Relaxed structures: Ti3Nb3Si4

One point defect at a time was put into Ti3Nb3Si4: Si vacancy (site 3 of 3); Ti vacancy (6-fold site). The perfect cell has 30 atoms. Its lattice was held, and the atoms relaxed.

Ti3Nb3Si4 (Amm2), relaxed in r2SCAN:
{"group": "Amm2", "cell": {"a": 3.473, "b": 9.447, "c": 9.405}, "sites": [["Nb", "2a", 0, 0, 0.6568], ["Nb", "4d", 0, 0.1719, 0.3291], ["Si", "2b", 0.5, 0, 0.1984], ["Si", "2b", 0.5, 0, 0.4549], ["Si", "4e", 0.5, 0.1258, 0.8317], ["Ti", "2a", 0, 0, 0.9999], ["Ti", "4e", 0.5, 0.2499, 0.5795]]}

Ti3Nb3Si4 (Amm2), relaxed in r2SCAN+D3(BJ)-ATM:
{"group": "Amm2", "cell": {"a": 3.46, "b": 9.419, "c": 9.375}, "sites": [["Nb", "2a", 0, 0, 0.6568], ["Nb", "4d", 0, 0.172, 0.329], ["Si", "2b", 0.5, 0, 0.1982], ["Si", "2b", 0.5, 0, 0.4548], ["Si", "4e", 0.5, 0.1257, 0.8318], ["Ti", "2a", 0, 0, 0], ["Ti", "4e", 0.5, 0.2499, 0.5795]]}

A neutral Si vacancy (site 3 of 3) in Ti3Nb3Si4 (Amm2), 30-atom cell, relaxed in r2SCAN:
29
Lattice="3.4731 -4.7237 4.7023 -3.4731 4.7237 4.7023 -6.9462 -4.7237 -4.7023" pbc="T T T"
Nb -3.443 -4.758 -1.46
Ti -5.217 -2.377 -0.795
Ti -1.74 -2.368 -0.751
Ti -5.195 -7.093 -0.744
Ti -8.671 -2.365 -0.741
Ti -6.918 -0.025 -0.013
Ti -3.473 0.007 0.012
Ti -0.033 -0.033 -0.008
Si -5.208 -4.721 0.415
Si -1.73 -4.734 0.428
Nb -3.477 -6.319 1.62
Nb -6.959 -3.099 1.602
Nb -3.474 -3.107 1.604
Nb 0.012 -3.088 1.604
Si -5.208 -1.202 1.571
Si -1.743 -1.196 1.585
Si -8.68 -1.08 1.598
Si -5.255 1.184 1.591
Si -1.686 1.186 1.597
Si -5.214 -4.706 2.84
Si -1.722 -4.732 2.83
Nb -3.478 0.004 3.217
Nb -0.025 -0.037 3.247
Ti -1.73 -2.357 3.957
Ti -5.23 -2.332 3.973
Si -1.744 -0.007 5.129
Nb -3.469 -1.605 6.302
Nb 0.004 -1.633 6.319
Si -1.751 -0.007 7.527

A neutral Si vacancy (site 3 of 3) in Ti3Nb3Si4 (Amm2), 30-atom cell, relaxed in PBEsol:
29
Lattice="3.4443 -4.7024 4.6815 -3.4443 4.7024 4.6815 -6.8885 -4.7024 -4.6815" pbc="T T T"
Nb -3.419 -4.732 -1.456
Ti -5.175 -2.369 -0.797
Ti -5.153 -7.058 -0.743
Ti -8.599 -2.354 -0.739
Ti -1.723 -2.357 -0.749
Ti -6.865 -0.02 -0.01
Ti -3.445 0.007 0.012
Ti -0.029 -0.026 -0.008
Si -5.165 -4.7 0.412
Si -1.715 -4.712 0.423
Nb -3.441 -6.3 1.612
Nb -6.904 -3.084 1.596
Nb -3.445 -3.095 1.599
Nb 0.013 -3.073 1.597
Si -5.166 -1.202 1.564
Si -1.726 -1.194 1.576
Si -8.608 -1.071 1.587
Si -5.208 1.182 1.581
Si -1.676 1.185 1.586
Si -5.169 -4.687 2.832
Si -1.709 -4.711 2.825
Nb -3.449 0.003 3.202
Nb -0.022 -0.032 3.23
Ti -1.715 -2.346 3.939
Ti -5.186 -2.329 3.963
Si -1.73 -0.008 5.102
Nb -3.445 -1.605 6.276
Nb 0.003 -1.626 6.291
Si -1.736 -0.007 7.503

A neutral Si vacancy (site 3 of 3) in Ti3Nb3Si4 (Amm2), 30-atom cell, relaxed in r2SCAN+D3(BJ)-ATM:
29
Lattice="3.4596 -4.7096 4.6875 -3.4596 4.7096 4.6875 -6.9191 -4.7096 -4.6875" pbc="T T T"
Nb -3.431 -4.741 -1.456
Ti -5.196 -2.371 -0.795
Ti -5.175 -7.071 -0.742
Ti -8.637 -2.358 -0.739
Ti -1.733 -2.361 -0.749
Ti -6.893 -0.023 -0.012
Ti -3.459 0.007 0.011
Ti -0.031 -0.03 -0.009
Si -5.188 -4.707 0.415
Si -1.723 -4.72 0.428
Nb -3.461 -6.304 1.615
Nb -6.933 -3.089 1.598
Nb -3.46 -3.097 1.6
Nb 0.012 -3.078 1.599
Si -5.188 -1.198 1.566
Si -1.735 -1.191 1.579
Si -8.647 -1.074 1.592
Si -5.233 1.18 1.585
Si -1.681 1.181 1.591
Si -5.193 -4.692 2.831
Si -1.715 -4.718 2.822
Nb -3.464 0.004 3.207
Nb -0.024 -0.035 3.236
Ti -1.723 -2.35 3.944
Ti -5.209 -2.328 3.963
Si -1.737 -0.008 5.113
Nb -3.457 -1.605 6.282
Nb 0.004 -1.629 6.299
Si -1.744 -0.008 7.505

A neutral Ti vacancy (6-fold site) in Ti3Nb3Si4 (Amm2), 30-atom cell, relaxed in r2SCAN:
{"group": "C2", "cell": {"a": 11.726, "b": 9.405, "c": 10.066, "beta": 123.49}, "sites": [["Nb", "2a", 0, 0.6521, 0], ["Nb", "4c", 0.0595, 0.3322, 0.8842], ["Nb", "4c", 0.112, 0.8253, 0.7794], ["Nb", "4c", 0.1676, 0.1586, 0.6681], ["Nb", "4c", 0.2239, 0.8273, 0.5508], ["Si", "2b", 0, 0.6969, 0.5], ["Si", "2b", 0, 0.9546, 0.5], ["Si", "4c", 0.0421, 0.3333, 0.4171], ["Si", "4c", 0.1184, 0.8353, 0.2439], ["Si", "4c", 0.1512, 0.1897, 0.153], ["Si", "4c", 0.1674, 0.4512, 0.1682], ["Si", "4c", 0.201, 0.8363, 0.0775], ["Ti", "4c", 0.0799, 0.0808, 0.3322], ["Ti", "4c", 0.0839, 0.5802, 0.333], ["Ti", "4c", 0.1712, 0.5019, 0.6703], ["Ti", "4c", 0.2489, 0.0821, 0.9969]]}

A neutral Ti vacancy (6-fold site) in Ti3Nb3Si4 (Amm2), 30-atom cell, relaxed in PBEsol:
{"group": "C2", "cell": {"a": 11.658, "b": 9.363, "c": 10.016, "beta": 123.66}, "sites": [["Nb", "2a", 0, 0.6518, 0], ["Nb", "4c", 0.0601, 0.3324, 0.8843], ["Nb", "4c", 0.1127, 0.8246, 0.7791], ["Nb", "4c", 0.1682, 0.159, 0.6682], ["Nb", "4c", 0.2239, 0.8267, 0.5508], ["Si", "2b", 0, 0.6959, 0.5], ["Si", "2b", 0, 0.9553, 0.5], ["Si", "4c", 0.0422, 0.3336, 0.4168], ["Si", "4c", 0.1169, 0.8364, 0.2431], ["Si", "4c", 0.149, 0.187, 0.1509], ["Si", "4c", 0.1672, 0.4512, 0.1686], ["Si", "4c", 0.1997, 0.8376, 0.0762], ["Ti", "4c", 0.0796, 0.0811, 0.3327], ["Ti", "4c", 0.0839, 0.5805, 0.3329], ["Ti", "4c", 0.1714, 0.5019, 0.6704], ["Ti", "4c", 0.2492, 0.0825, 0.9963]]}

A neutral Ti vacancy (6-fold site) in Ti3Nb3Si4 (Amm2), 30-atom cell, relaxed in r2SCAN+D3(BJ)-ATM:
{"group": "C2", "cell": {"a": 11.687, "b": 9.375, "c": 10.034, "beta": 123.53}, "sites": [["Nb", "2a", 0, 0.652, 0], ["Nb", "4c", 0.0597, 0.3323, 0.8841], ["Nb", "4c", 0.1122, 0.8251, 0.7794], ["Nb", "4c", 0.1678, 0.1586, 0.6681], ["Nb", "4c", 0.2239, 0.8271, 0.5507], ["Si", "2b", 0, 0.6967, 0.5], ["Si", "2b", 0, 0.9545, 0.5], ["Si", "4c", 0.042, 0.3334, 0.4172], ["Si", "4c", 0.1179, 0.8357, 0.2434], ["Si", "4c", 0.1504, 0.189, 0.1523], ["Si", "4c", 0.1673, 0.451, 0.1683], ["Si", "4c", 0.2004, 0.8367, 0.0772], ["Ti", "4c", 0.0797, 0.0808, 0.3321], ["Ti", "4c", 0.0839, 0.5803, 0.333], ["Ti", "4c", 0.1714, 0.502, 0.6705], ["Ti", "4c", 0.2488, 0.0822, 0.9966]]}
